Relaxed surfaces of Co3Si (Cmcm)

Miller indices refer to the conventional cell with roughly a = 6.2 Å, b = 7.3 Å, c = 3.7 Å. A slab's termination, or an adsorbate's site, needn't be the most stable one. Unless it was free, the lattice is the bulk crystal's, which may come from another functional.

A (110) slab (18 Co and 6 Si atoms, net moment 18.1 μB), relaxed in PBEsol:
24
Lattice="3.6414 0 0 0 4.7984 0 0 0 27.2615" pbc="T T F"
Co 0.91 2.573 7.137
Si 0.91 0.188 7.372
Co 2.731 3.788 8.195
Co 2.731 1.389 8.321
Co 0.91 2.554 9.399
Co 0.91 0.214 9.717
Si 2.731 3.86 10.502
Co 2.731 1.53 10.767
Co 0.91 3.255 11.757
Si 0.91 0.933 12.054
Co 2.731 4.589 12.862
Co 2.731 2.23 13.136
Co 0.91 3.369 14.125
Co 0.91 1.009 14.4
Si 2.731 4.666 15.207
Co 2.731 2.344 15.505
Co 0.91 4.069 16.495
Si 0.91 1.739 16.76
Co 2.731 0.586 17.545
Co 2.731 3.044 17.863
Co 0.91 4.209 18.94
Co 0.91 1.81 19.067
Si 2.731 0.612 19.89
Co 2.731 3.026 20.124

A (221) slab (36 Co and 12 Si atoms, net moment 35.1 μB), relaxed in PBEsol:
48
Lattice="4.7984 0 0 0.8003 8.6846 0 0 0 24.2559" pbc="T T F"
Si 1.717 8.332 7.02
Co 2.337 6.115 7.125
Co 2.248 1.803 7.172
Co 1.059 3.912 7.154
Si 4.684 5.911 7.242
Co 3.444 3.836 7.277
Co 4.059 8.164 7.258
Co 4.588 1.635 7.362
Si 0.904 2.688 9.047
Co 1.007 7.034 8.996
Co 1.575 0.493 9.073
Co 2.225 4.836 9.064
Co 3.257 2.562 9.247
Co 3.372 6.883 9.207
Si 3.903 0.328 9.27
Co 4.579 4.692 9.326
Co 0.204 1.421 10.978
Si 0.926 5.773 10.976
Co 2.228 7.885 11.032
Co 1.538 3.561 11.053
Co 2.573 1.266 11.226
Co 3.26 5.617 11.239
Si 3.868 3.401 11.309
Co 4.584 7.754 11.267
Si 0.13 0.128 12.947
Co 1.425 2.264 13.03
Co 5.013 4.461 12.989
Co 1.538 6.597 13.016
Co 2.571 4.329 13.224
Co 3.261 8.653 13.203
Co 3.794 2.108 13.278
Si 3.872 6.441 13.279
Co 5.018 7.523 14.93
Co 0.741 0.968 15.009
Si 4.894 3.201 14.986
Co 1.426 5.332 15.049
Si 3.094 0.842 15.209
Co 2.423 3.037 15.183
Co 2.574 7.379 15.192
Co 3.791 5.18 15.26
Co 4.208 1.894 16.893
Co 0.74 4.05 16.998
Si 4.912 6.303 17.014
Co 1.354 8.378 16.978
Co 1.75 1.727 17.084
Co 2.462 6.099 17.13
Co 3.739 8.302 17.102
Si 3.082 3.883 17.236

A (010) slab (18 Co and 6 Si atoms, net moment 17.8 μB), relaxed in PBEsol:
24
Lattice="3.6414 0 0 0 6.1942 0 0 0 23.7686" pbc="T T F"
Si 2.731 0 7.092
Co 0.91 1.297 7.437
Co 2.731 3.097 7.417
Co 0.91 4.897 7.437
Co 0.91 3.097 8.917
Co 2.731 1.404 9.106
Co 2.731 4.79 9.106
Si 0.91 0 9.432
Si 2.731 3.097 10.698
Co 0.91 1.739 11.012
Co 0.91 4.455 11.012
Co 2.731 0 11.129
Co 0.91 0 12.639
Co 2.731 1.739 12.757
Co 2.731 4.455 12.757
Si 0.91 3.097 13.071
Si 2.731 0 14.336
Co 0.91 1.404 14.663
Co 0.91 4.79 14.663
Co 2.731 3.097 14.852
Co 2.731 1.297 16.332
Co 2.731 4.897 16.332
Co 0.91 3.097 16.351
Si 0.91 0 16.677

A (001) slab (18 Co and 6 Si atoms, net moment 17.8 μB), relaxed in PBEsol:
24
Lattice="4.7984 0 0 -0.8003 4.7312 0 0 0 23.1234" pbc="T T F"
Si 3.883 0.773 6.929
Co 1.508 0.472 7.07
Co 1.423 2.852 7.055
Co 3.784 3.165 7.07
Co 0.208 1.598 8.831
Co 2.578 1.877 8.811
Si 0.126 3.948 8.846
Co 2.457 4.259 8.831
Co 1.432 2.844 10.645
Co 1.536 0.476 10.655
Si 3.865 0.789 10.651
Co 3.785 3.137 10.655
Co 0.213 1.594 12.468
Co 2.566 1.887 12.478
Si 0.133 3.942 12.472
Co 2.462 4.255 12.468
Co 1.541 0.472 14.293
Si 3.872 0.783 14.278
Co 1.42 2.855 14.312
Co 3.79 3.133 14.293
Co 0.214 1.566 16.054
Co 2.575 1.879 16.068
Co 2.49 4.259 16.054
Si 0.115 3.958 16.194
